Relaxed point defects in LaTa7O19 (P-6c2)

Each is one defect in a periodic cell, named by the atoms that it adds and removes. Nearby atoms may have rearranged, and its site needn't be the most stable one. Unless it was free, the lattice is the bulk crystal's, which may come from another functional.

One interstitial Zn atom (La6O114Ta42Zn, charge +2), loosely relaxed in r2SCAN:
163
Lattice="9.3643 5.4065 0 0 10.813 0 0 0 20.0286" pbc="T T T"
La 3.116 5.426 0.001
O 8.767 7.526 1.146
O 8.37 10.312 1.118
O 5.592 12.91 1.137
O 7.865 14.602 1.104
O 1.595 3.856 1.17
O 5.25 4.888 1.155
O 2.501 7.508 1.172
O 4.731 9.234 1.157
O 2.132 10.297 1.156
O 0.032 10.822 2.608
O 6.206 10.81 2.649
O 3.138 5.46 2.701
Ta 8.205 10.558 3.039
O 7.786 12.609 3.035
Ta 8.185 14.681 3.014
O 1.508 1.806 3.104
O 3.843 3.119 3.052
Ta 1.999 3.782 3.129
Ta 5.148 5.298 3.122
O 7.118 5.797 3.069
O 0.727 5.851 3.052
Ta 2.112 7.232 3.121
O 4.92 7.211 3.076
Ta 8.587 7.223 3.122
O 0.709 8.57 3.053
O 7.108 8.626 3.069
Ta 5.131 9.123 3.125
Ta 2.023 10.652 3.128
O 3.854 11.313 3.108
Ta 5.298 12.636 3.053
O 6.222 3.605 3.322
O 3.137 8.972 3.347
O 0.02 3.614 3.433
O 2.113 4.1 5.007
O 4.843 5.178 5.007
O 8.705 6.931 5.007
O 2.393 7.014 5.007
O 5.22 9.472 5.007
O 1.66 10.541 5.007
O 7.968 10.699 5.007
O 5.636 12.44 5.006
Zn 7.645 12.702 5.006
O 8.282 14.655 5.006
O 0.021 3.614 6.581
O 6.222 3.607 6.69
O 3.135 8.972 6.667
O 1.51 1.807 6.909
Ta 2 3.782 6.885
Ta 5.147 5.298 6.892
O 7.119 5.797 6.943
Ta 2.108 7.233 6.893
O 4.923 7.212 6.936
Ta 8.587 7.223 6.891
O 7.108 8.627 6.946
Ta 5.13 9.123 6.888
Ta 2.026 10.655 6.886
O 3.856 11.315 6.903
O 3.844 3.12 6.962
O 0.724 5.853 6.962
O 0.705 8.569 6.962
Ta 8.203 10.556 6.974
Ta 5.302 12.637 6.96
O 7.779 12.609 6.978
Ta 8.184 14.683 6.999
O 3.137 5.462 7.313
O 0.033 10.823 7.405
O 6.205 10.809 7.364
O 1.593 3.858 8.843
O 2.5 7.509 8.841
O 5.251 4.891 8.859
O 8.767 7.525 8.867
O 4.73 9.235 8.856
O 2.133 10.299 8.857
O 8.369 10.314 8.898
O 5.592 12.911 8.876
O 7.864 14.604 8.908
La 3.116 5.427 10.012
Ta 3.122 9.01 10.017
Ta 0.017 3.595 10.054
Ta 6.212 3.617 10.067
La 0.021 10.822 10.052
La 6.224 10.804 10.053
O 7.226 4.899 11.148
O 3.726 7.505 11.149
O 0.634 2.098 11.158
O 4.608 3.826 11.155
O 1.012 4.886 11.16
O 1.511 9.233 11.151
O 7.758 9.225 11.157
O 4.113 10.289 11.154
O 6.834 12.914 11.156
O 3.12 5.409 12.666
O 9.36 5.409 12.651
O 6.242 10.814 12.66
O 2.348 3.134 13.099
Ta 1.113 5.268 13.148
Ta 7.355 5.26 13.149
O 5.479 5.889 13.081
O 1.537 7.211 13.084
Ta 4 7.214 13.143
O 7.793 7.206 13.086
O 5.47 8.551 13.083
Ta 1.126 9.144 13.143
Ta 7.368 9.139 13.146
Ta 4.235 10.663 13.146
O 2.346 11.282 13.087
O 8.595 11.294 13.08
O 4.66 12.611 13.085
Ta 7.118 12.623 13.146
O 8.583 13.965 13.079
Ta 0.875 1.806 13.153
Ta 4.235 3.731 13.151
O 0.002 3.609 13.371
O 6.234 3.608 13.368
O 3.121 9.011 13.372
O 0.631 1.556 15.021
O 4.154 4.072 15.021
O 1.445 5.187 15.021
O 7.682 5.184 15.021
O 3.77 6.977 15.021
O 1.029 9.466 15.021
O 7.279 9.47 15.021
O 4.565 10.589 15.021
O 6.883 12.384 15.021
O 0.003 3.609 16.67
O 6.235 3.608 16.675
O 3.122 9.011 16.67
Ta 0.876 1.807 16.889
O 2.349 3.135 16.943
Ta 4.235 3.732 16.89
Ta 1.114 5.269 16.895
Ta 7.356 5.261 16.894
Ta 4.001 7.215 16.9
Ta 1.127 9.145 16.899
Ta 7.369 9.14 16.897
Ta 4.236 10.663 16.896
Ta 7.12 12.624 16.896
O 5.479 5.89 16.96
O 1.537 7.212 16.959
O 7.793 7.206 16.957
O 5.471 8.552 16.96
O 2.347 11.282 16.954
O 8.596 11.295 16.961
O 4.66 12.612 16.958
O 8.584 13.966 16.963
O 3.122 5.41 17.377
O 9.361 5.41 17.391
O 6.243 10.815 17.383
O 0.637 2.099 18.884
O 4.61 3.828 18.887
O 1.013 4.887 18.883
O 7.226 4.9 18.894
O 3.728 7.506 18.894
O 1.513 9.237 18.89
O 7.761 9.228 18.884
O 4.115 10.291 18.888
O 6.836 12.914 18.886
La 0.02 0.011 19.99
Ta 0.019 3.596 19.988
Ta 6.214 3.617 19.975
Ta 3.123 9.01 20.026
La 6.229 10.802 19.989

One interstitial Zn atom (La6O114Ta42Zn, charge +1, atomic moments summing to 0.8 μB), loosely relaxed in r2SCAN:
163
Lattice="9.3643 5.4065 0 0 10.813 0 0 0 20.0286" pbc="T T T"
La 3.117 5.427 0.007
Ta 3.124 9.008 0.004
O 5.254 4.895 1.148
O 8.766 7.524 1.137
O 4.738 9.227 1.143
O 2.138 10.305 1.143
O 8.373 10.314 1.103
O 5.589 12.908 1.123
O 7.862 14.606 1.094
O 1.602 3.851 1.163
O 2.496 7.51 1.161
O 0.03 10.822 2.6
O 6.205 10.807 2.645
O 3.138 5.457 2.7
O 0.725 5.852 3.042
Ta 8.198 10.557 3.044
O 7.777 12.608 3.028
Ta 8.181 14.68 3.02
O 1.51 1.805 3.097
O 3.842 3.116 3.054
Ta 1.996 3.778 3.129
Ta 5.147 5.302 3.121
O 7.116 5.806 3.075
Ta 2.101 7.228 3.121
O 4.915 7.214 3.071
Ta 8.58 7.221 3.123
O 0.709 8.573 3.053
O 7.103 8.623 3.064
Ta 5.126 9.128 3.124
Ta 2.021 10.648 3.125
O 3.857 11.306 3.1
Ta 5.303 12.636 3.055
O 6.217 3.607 3.31
O 3.137 8.971 3.335
O 0.02 3.614 3.424
O 2.115 4.097 5.006
O 4.852 5.18 5.006
O 8.708 6.934 5.006
O 2.382 7.022 5.006
O 5.227 9.464 5.006
O 1.684 10.558 5.006
O 7.976 10.703 5.006
O 5.635 12.428 5.006
Zn 7.646 12.703 5.006
O 8.276 14.655 5.005
O 0.021 3.614 6.588
O 6.217 3.608 6.7
O 3.136 8.972 6.677
O 1.511 1.806 6.914
Ta 1.998 3.778 6.884
Ta 5.145 5.303 6.892
O 7.117 5.806 6.935
Ta 2.099 7.23 6.891
O 4.917 7.214 6.94
Ta 8.58 7.222 6.888
O 7.103 8.624 6.949
Ta 5.124 9.128 6.888
Ta 2.023 10.651 6.888
O 3.858 11.308 6.91
O 3.843 3.118 6.959
O 0.722 5.853 6.97
O 0.706 8.572 6.959
Ta 8.198 10.556 6.969
Ta 5.306 12.637 6.958
O 7.772 12.609 6.983
Ta 8.18 14.682 6.991
O 3.137 5.458 7.312
O 0.031 10.824 7.411
O 6.204 10.807 7.368
O 1.6 3.854 8.849
O 5.255 4.898 8.864
O 2.497 7.511 8.851
O 8.767 7.525 8.875
O 4.737 9.229 8.869
O 2.139 10.307 8.87
O 8.372 10.315 8.911
O 5.589 12.908 8.889
O 7.86 14.609 8.918
La 0.016 0.01 10.048
Ta 0.013 3.599 10.044
La 3.117 5.428 10.006
Ta 3.123 9.009 10.01
La 6.225 10.805 10.047
Ta 6.216 3.615 10.056
O 0.631 2.098 11.163
O 4.608 3.829 11.159
O 1.015 4.886 11.164
O 7.226 4.898 11.157
O 3.728 7.503 11.154
O 1.51 9.233 11.155
O 7.758 9.225 11.164
O 4.115 10.29 11.161
O 6.84 12.912 11.163
O 3.121 5.409 12.669
O 9.36 5.409 12.655
O 6.243 10.813 12.663
O 2.35 3.133 13.102
Ta 4.236 3.73 13.149
Ta 1.114 5.268 13.147
Ta 7.356 5.258 13.147
O 5.479 5.89 13.086
O 1.537 7.211 13.087
Ta 4 7.214 13.142
O 7.793 7.205 13.091
O 5.472 8.549 13.086
Ta 1.128 9.145 13.141
Ta 7.368 9.138 13.145
Ta 4.235 10.664 13.144
O 2.346 11.281 13.091
O 8.596 11.295 13.083
O 4.659 12.61 13.087
Ta 7.12 12.624 13.145
O 8.585 13.965 13.084
Ta 0.874 1.807 13.15
O 0.003 3.609 13.375
O 6.234 3.607 13.371
O 3.122 9.01 13.375
O 0.629 1.557 15.022
O 4.156 4.073 15.022
O 1.448 5.185 15.022
O 7.685 5.18 15.022
O 3.767 6.977 15.022
O 1.031 9.468 15.022
O 7.282 9.474 15.022
O 4.567 10.585 15.022
O 6.88 12.384 15.022
O 0.004 3.61 16.669
O 6.235 3.608 16.673
O 3.123 9.011 16.669
Ta 0.875 1.808 16.893
O 2.351 3.134 16.942
Ta 4.237 3.731 16.893
Ta 1.115 5.269 16.897
Ta 7.357 5.259 16.896
Ta 4.002 7.214 16.901
Ta 1.129 9.146 16.902
Ta 7.37 9.139 16.898
Ta 4.236 10.664 16.899
Ta 7.121 12.624 16.898
O 5.48 5.891 16.957
O 1.538 7.212 16.958
O 7.794 7.206 16.954
O 5.473 8.55 16.957
O 2.346 11.282 16.952
O 8.597 11.297 16.96
O 4.659 12.611 16.958
O 8.586 13.966 16.96
O 3.122 5.41 17.375
O 9.361 5.41 17.389
O 6.244 10.815 17.381
O 0.634 2.099 18.881
O 4.61 3.831 18.884
O 1.016 4.887 18.879
O 7.227 4.9 18.886
O 3.731 7.503 18.889
O 1.512 9.235 18.887
O 7.76 9.227 18.878
O 4.116 10.292 18.883
O 6.843 12.912 18.88
La 0.016 0.009 19.995
Ta 0.014 3.599 19.998
Ta 6.218 3.615 19.986
La 6.231 10.804 19.997

One interstitial Zn atom (La14O266Ta98Zn), relaxed in r2SCAN:
379
Lattice="-12.4858 -10.813 0 -15.6072 5.4065 0 0 0 -20.0286" pbc="T T T"
O -13.092 -8.706 -18.88
O -23.366 -6.987 -18.879
O -17.129 -6.979 -18.88
O -10.933 -6.927 -18.858
O -25.988 -6.002 -18.858
O -19.734 -5.931 -18.879
O -13.518 -5.917 -18.879
O -7.234 -5.93 -18.879
O -22.382 -3.285 -18.861
O -16.219 -3.301 -18.878
O -9.967 -3.313 -18.882
O -20.212 -1.554 -18.881
O -13.998 -1.582 -18.878
O -7.751 -1.58 -18.883
O -16.597 -0.518 -18.877
O -10.36 -0.533 -18.879
O -4.117 -0.518 -18.882
O -19.326 2.106 -18.881
O -13.085 2.066 -18.88
O -6.853 2.097 -18.883
O -17.115 3.838 -18.881
O -12.479 -10.809 -17.374
O -21.851 -5.405 -17.374
O -15.613 -5.403 -17.371
O -9.363 -5.408 -17.377
O -18.719 0.007 -17.372
O -12.48 -0.007 -17.371
O -6.24 -0.001 -17.381
O -17.149 -9.012 -16.956
O -10.903 -9.008 -16.96
O -21.084 -7.684 -16.955
O -14.845 -7.679 -16.955
O -24.199 -4.934 -16.963
O -17.958 -4.936 -16.956
O -7.779 -3.609 -16.955
O -24.2 -2.269 -16.96
O -11.719 -2.278 -16.956
O -5.473 -2.272 -16.956
O -21.072 0.469 -16.955
O -8.588 0.464 -16.957
O -2.346 0.471 -16.957
O -17.141 1.803 -16.955
O -10.902 1.795 -16.953
Ta -13.363 -8.998 -16.9
Ta -22.974 -7.075 -16.901
Ta -16.738 -7.068 -16.9
Ta -10.498 -7.066 -16.894
Ta -26.08 -5.553 -16.894
Ta -7.353 -5.55 -16.9
Ta -19.842 -5.544 -16.899
Ta -13.604 -5.546 -16.894
O -11.717 -4.937 -16.945
Ta -22.719 -3.588 -16.895
O -20.264 -3.602 -16.945
Ta -16.484 -3.592 -16.895
O -14.03 -3.606 -16.947
Ta -10.241 -3.599 -16.899
O -17.96 -2.27 -16.948
Ta -19.851 -1.656 -16.896
Ta -13.613 -1.664 -16.895
Ta -7.368 -1.665 -16.901
Ta -16.715 -0.139 -16.895
Ta -10.474 -0.147 -16.899
Ta -4.232 -0.141 -16.9
O -14.828 0.465 -16.949
Ta -19.6 1.814 -16.9
Ta -13.357 1.807 -16.896
Ta -7.117 1.81 -16.901
O -14.837 3.128 -16.946
Ta -16.728 3.745 -16.899
O -18.731 -7.207 -16.663
O -12.491 -7.205 -16.651
O -21.842 -1.797 -16.652
O -15.605 -1.801 -16.658
O -9.361 -1.806 -16.663
O -3.116 -1.799 -16.663
O -12.481 3.601 -16.653
O -13.13 -9.246 -15.02
O -22.881 -6.745 -15.022
O -16.643 -6.746 -15.02
O -10.397 -6.742 -15.018
O -26.411 -5.633 -15.019
O -20.17 -5.633 -15.02
O -13.935 -5.631 -15.016
O -7.682 -5.632 -15.02
O -22.493 -3.839 -15.019
O -16.254 -3.839 -15.017
O -10.007 -3.841 -15.019
O -19.755 -1.332 -15.017
O -13.517 -1.34 -15.017
O -7.274 -1.34 -15.022
O -17.044 -0.223 -15.017
O -10.801 -0.229 -15.02
O -4.56 -0.225 -15.022
O -19.371 1.571 -15.02
O -13.126 1.56 -15.017
O -6.887 1.566 -15.021
O -16.638 4.07 -15.02
O -18.728 -7.208 -13.379
O -12.484 -7.207 -13.379
O -21.848 -1.801 -13.379
O -15.605 -1.801 -13.377
O -9.362 -1.801 -13.379
O -3.119 -1.8 -13.379
O -12.484 3.605 -13.379
O -17.147 -9.012 -13.088
Ta -13.361 -9 -13.141
O -10.903 -9.012 -13.088
O -21.083 -7.681 -13.086
O -14.84 -7.68 -13.085
Ta -22.976 -7.069 -13.143
Ta -16.734 -7.068 -13.141
Ta -10.491 -7.069 -13.138
Ta -26.082 -5.547 -13.139
Ta -19.84 -5.547 -13.142
Ta -13.597 -5.547 -13.139
Ta -7.353 -5.546 -13.142
O -24.196 -4.938 -13.086
O -17.954 -4.938 -13.083
O -11.71 -4.939 -13.082
Ta -22.725 -3.594 -13.138
O -20.268 -3.605 -13.086
Ta -16.483 -3.594 -13.138
O -14.025 -3.606 -13.084
Ta -10.239 -3.595 -13.141
O -7.781 -3.606 -13.087
O -24.204 -2.274 -13.086
O -17.961 -2.273 -13.082
O -11.718 -2.274 -13.084
O -5.475 -2.273 -13.087
Ta -19.854 -1.662 -13.14
Ta -13.611 -1.663 -13.139
Ta -7.368 -1.662 -13.142
Ta -16.717 -0.14 -13.139
Ta -10.475 -0.141 -13.141
Ta -4.232 -0.14 -13.142
O -21.074 0.468 -13.085
O -14.831 0.468 -13.082
O -8.588 0.468 -13.086
O -2.346 0.469 -13.085
Ta -19.602 1.813 -13.141
O -17.145 1.802 -13.086
Ta -13.36 1.812 -13.139
O -10.903 1.801 -13.088
Ta -7.117 1.812 -13.142
O -14.839 3.133 -13.084
Ta -16.733 3.745 -13.142
O -12.482 -10.811 -12.662
O -21.847 -5.405 -12.662
O -15.606 -5.405 -12.661
O -9.361 -5.406 -12.662
O -18.725 0.002 -12.661
O -12.482 0.001 -12.661
O -6.24 0.001 -12.664
O -13.09 -8.713 -11.16
O -23.362 -6.982 -11.162
O -17.12 -6.983 -11.161
O -10.876 -6.982 -11.16
O -25.968 -5.928 -11.161
O -19.727 -5.93 -11.162
O -13.484 -5.929 -11.16
O -7.24 -5.929 -11.162
O -22.455 -3.307 -11.16
O -16.213 -3.307 -11.158
O -9.967 -3.307 -11.16
O -20.24 -1.575 -11.16
O -13.997 -1.576 -11.159
O -7.753 -1.575 -11.162
O -16.604 -0.522 -11.16
O -10.36 -0.522 -11.162
O -4.119 -0.522 -11.162
O -19.333 2.1 -11.16
O -13.09 2.099 -11.159
O -6.848 2.098 -11.161
O -17.119 3.833 -11.161
Ta -18.727 -7.21 -10.015
Ta -12.484 -7.207 -10.014
La -21.846 -5.406 -10.015
La -15.607 -5.406 -10.014
La -9.361 -5.404 -10.014
Ta -21.846 -1.801 -10.015
Ta -15.604 -1.801 -10.013
Ta -9.36 -1.801 -10.015
Ta -3.119 -1.8 -10.015
La -18.725 0.002 -10.015
La -12.482 -0.001 -10.014
La -6.24 0.001 -10.015
La 0.002 0.001 -10.014
Ta -12.482 3.604 -10.015
O -18.116 -8.713 -8.868
O -11.872 -8.712 -8.869
O -20.334 -6.982 -8.868
O -14.091 -6.981 -8.868
O -23.969 -5.928 -8.87
O -17.728 -5.928 -8.87
O -11.483 -5.929 -8.869
O -21.238 -3.306 -8.869
O -14.994 -3.306 -8.868
O -8.75 -3.306 -8.869
O -23.455 -1.575 -8.869
O -17.212 -1.574 -8.868
O -10.968 -1.575 -8.869
O -4.726 -1.573 -8.868
O -20.847 -0.521 -8.87
O -14.604 -0.521 -8.869
O -8.361 -0.522 -8.869
O -2.119 -0.521 -8.87
O -18.115 2.102 -8.87
O -11.872 2.1 -8.87
O -14.089 3.833 -8.867
O -28.089 -5.405 -7.367
O -21.847 -5.405 -7.367
O -15.605 -5.405 -7.368
O -9.361 -5.405 -7.367
O -18.725 0.002 -7.368
O -12.482 0.001 -7.368
O -6.24 0.001 -7.365
O -14.064 -9.011 -6.946
Ta -11.605 -9.003 -6.89
O -16.375 -7.671 -6.945
O -10.131 -7.672 -6.942
Ta -20.72 -7.074 -6.887
Ta -14.478 -7.074 -6.889
Ta -8.234 -7.074 -6.891
Ta -23.854 -5.553 -6.891
Ta -17.612 -5.552 -6.89
Ta -11.368 -5.552 -6.888
O -25.738 -4.93 -6.943
O -19.496 -4.93 -6.946
O -13.253 -4.931 -6.944
O -7.009 -4.93 -6.947
O -23.428 -3.605 -6.943
Ta -20.969 -3.596 -6.888
O -17.185 -3.605 -6.945
Ta -14.727 -3.596 -6.888
O -10.942 -3.605 -6.945
Ta -8.483 -3.596 -6.888
O -4.699 -3.604 -6.946
O -19.496 -2.265 -6.944
O -13.253 -2.265 -6.944
O -7.009 -2.265 -6.942
Ta -17.598 -1.667 -6.888
Ta -11.355 -1.668 -6.889
Ta -5.112 -1.666 -6.888
Ta -20.732 -0.145 -6.89
Ta -14.489 -0.146 -6.888
Ta -8.246 -0.146 -6.888
Ta -2.003 -0.146 -6.888
O -16.373 0.477 -6.945
O -10.13 0.476 -6.946
O -3.888 0.476 -6.943
Ta -17.847 1.811 -6.89
O -14.063 1.802 -6.944
Ta -11.604 1.809 -6.89
O -7.821 1.801 -6.943
Ta -5.363 1.81 -6.887
O -16.373 3.142 -6.944
O -10.131 3.141 -6.945
Ta -14.476 3.739 -6.887
O -18.727 -7.207 -6.651
O -12.484 -7.208 -6.65
O -21.848 -1.8 -6.651
O -15.605 -1.801 -6.652
O -9.362 -1.801 -6.651
O -3.119 -1.801 -6.652
O -12.482 3.605 -6.651
O -11.84 -9.244 -5.01
O -20.813 -6.748 -5.009
O -14.575 -6.742 -5.012
O -8.324 -6.745 -5.011
O -23.528 -5.631 -5.01
O -17.291 -5.628 -5.01
O -11.043 -5.63 -5.009
O -21.204 -3.837 -5.01
O -14.961 -3.836 -5.009
O -8.716 -3.838 -5.009
O -17.688 -1.34 -5.009
O -11.446 -1.345 -5.01
O -5.202 -1.34 -5.008
O -20.399 -0.219 -5.012
O -14.165 -0.225 -5.009
O -7.922 -0.224 -5.008
O -1.678 -0.222 -5.009
O -18.078 1.572 -5.01
O -11.84 1.562 -5.012
O -5.596 1.57 -5.008
O -14.566 4.067 -5.008
O -18.732 -7.207 -3.366
O -12.49 -7.204 -3.377
O -21.842 -1.795 -3.378
O -15.606 -1.801 -3.366
O -9.36 -1.805 -3.366
O -3.116 -1.796 -3.366
O -12.484 3.601 -3.374
O -14.073 -9.007 -3.083
Ta -11.608 -8.996 -3.134
O -16.38 -7.668 -3.077
O -10.131 -7.67 -3.069
Ta -20.724 -7.076 -3.129
Ta -14.483 -7.069 -3.133
Ta -8.225 -7.069 -3.135
Ta -23.854 -5.558 -3.134
Ta -17.617 -5.551 -3.131
Ta -11.369 -5.554 -3.128
O -25.732 -4.926 -3.066
O -19.5 -4.928 -3.074
O -13.256 -4.931 -3.074
O -7.003 -4.929 -3.083
O -23.421 -3.601 -3.068
Ta -20.974 -3.594 -3.129
O -17.19 -3.603 -3.072
Ta -14.729 -3.597 -3.129
O -10.943 -3.608 -3.074
Ta -8.48 -3.599 -3.129
O -4.694 -3.601 -3.076
O -19.496 -2.262 -3.076
O -13.253 -2.269 -3.073
O -7.008 -2.264 -3.071
Ta -17.599 -1.666 -3.129
Ta -11.355 -1.671 -3.132
Ta -5.11 -1.664 -3.129
Ta -20.725 -0.142 -3.133
Ta -14.488 -0.149 -3.128
Ta -8.246 -0.149 -3.127
Ta -2.002 -0.14 -3.129
O -16.37 0.479 -3.073
O -10.131 0.47 -3.076
O -3.889 0.477 -3.071
Ta -17.846 1.813 -3.132
O -14.061 1.798 -3.075
Ta -11.606 1.803 -3.133
O -7.822 1.799 -3.07
Ta -5.365 1.811 -3.128
O -16.371 3.142 -3.076
O -10.132 3.134 -3.084
Ta -14.476 3.735 -3.129
O -28.085 -5.404 -2.656
O -21.85 -5.406 -2.652
O -15.613 -5.401 -2.656
O -9.36 -5.408 -2.655
O -18.718 0.006 -2.656
O -12.482 -0.007 -2.656
O -6.24 0.001 -2.649
O -11.949 -8.69 -1.17
O -23.951 -5.998 -1.167
O -23.4 -1.522 -1.17
O -14.085 3.828 -1.15
O -18.122 -8.712 -1.148
O -20.342 -6.981 -1.147
O -14.119 -6.958 -1.149
O -17.739 -5.928 -1.148
O -11.489 -5.931 -1.149
O -21.236 -3.299 -1.149
O -15 -3.304 -1.147
O -8.75 -3.312 -1.147
O -17.21 -1.572 -1.148
O -10.964 -1.584 -1.15
O -4.723 -1.571 -1.148
O -20.816 -0.508 -1.148
O -14.604 -0.525 -1.146
O -8.361 -0.526 -1.147
O -2.113 -0.516 -1.147
O -18.111 2.11 -1.15
O -11.879 2.069 -1.148
Ta -18.734 -7.21 0
Ta -12.519 -7.186 0
La -28.079 -5.399 -0.001
La -21.856 -5.4 0.001
La -15.631 -5.392 0.001
La -9.363 -5.417 -0.002
Zn -24.968 -3.598 0.001
Ta -21.812 -1.781 0
Ta -15.604 -1.801 0.001
Ta -9.357 -1.808 0
Ta -3.115 -1.794 0
La -18.704 0.016 0
La -12.479 -0.024 0.001
La -6.24 0 -0.001
Ta -12.483 3.567 0
